Relaxed point defects in KHf2N3 (P-3m1)

Each is one defect in a periodic cell, named by the atoms that it adds and removes. Nearby atoms may have rearranged, and its site needn't be the most stable one. Unless it was free, the lattice is the bulk crystal's, which may come from another functional.

One N vacancy (Hf24K12N35), relaxed in r2SCAN:
71
Lattice="6.5153 0 -9.0499 -3.2576 5.6424 -9.0499 0 0 27.1496" pbc="T T T"
Hf 3.257 3.693 -12.124
N 1.647 4.713 -11.22
N 4.905 0.93 -6.88
N 0.006 3.758 -6.926
N 3.261 3.761 -6.913
Hf -1.57 4.668 -5.975
Hf 3.267 1.875 -5.931
Hf 1.646 4.7 -5.94
N 3.263 0 -4.525
N -1.632 2.826 -4.525
N 1.629 2.821 -4.525
Hf 1.612 0.942 -3.11
Hf 4.828 0.975 -3.075
Hf -0.01 3.767 -3.119
Hf 3.248 3.775 -3.112
N -1.647 4.712 -2.17
N -0.004 1.881 -2.137
N 3.252 1.885 -2.124
N 1.627 4.705 -2.139
K 0 0 0.015
K 3.258 0 0
K -1.629 2.821 0
K 1.642 2.82 -0.009
K 0.006 5.631 0.009
N 4.884 0.937 2.137
N 0 3.769 2.124
N 3.254 3.761 2.139
N 1.611 0.929 2.17
Hf 0 1.949 3.075
Hf 3.248 1.875 3.119
Hf -1.636 4.718 3.11
Hf 1.635 4.717 3.112
N 3.252 0 4.525
N -1.626 2.817 4.525
N 1.626 2.817 4.525
Hf 4.903 0.942 5.938
Hf 0 3.751 5.931
Hf 3.268 3.775 5.94
Hf 1.688 0.974 5.975
N 0 1.86 6.88
N 3.264 1.884 6.926
N -1.63 4.699 6.911
N 1.63 4.699 6.913
K 0 0 9.035
K 1.629 2.821 9.05
K 4.879 2.81 9.041
K -1.622 2.832 9.059
N 1.627 0.944 11.186
N 4.888 0.943 11.189
N -0.006 3.758 11.174
N 3.257 3.783 11.22
Hf 1.57 4.668 12.124
Hf -0.01 1.867 12.16
Hf 3.258 1.892 12.169
Hf -1.646 4.7 12.162
N 0 0 13.574
N 3.258 0 13.575
N -1.629 2.821 13.575
N 1.631 2.826 13.575
Hf 1.622 0.925 14.988
Hf 4.893 0.925 14.99
Hf 0.009 3.767 14.98
N 0.003 1.881 15.96
N 3.257 1.874 15.976
N -1.627 4.705 15.963
K 0 0 18.1
K 3.252 0.012 18.091
K 1.616 2.822 18.109
N 1.631 0.938 20.239
Hf 0.01 1.867 21.212
N 0 0 22.626
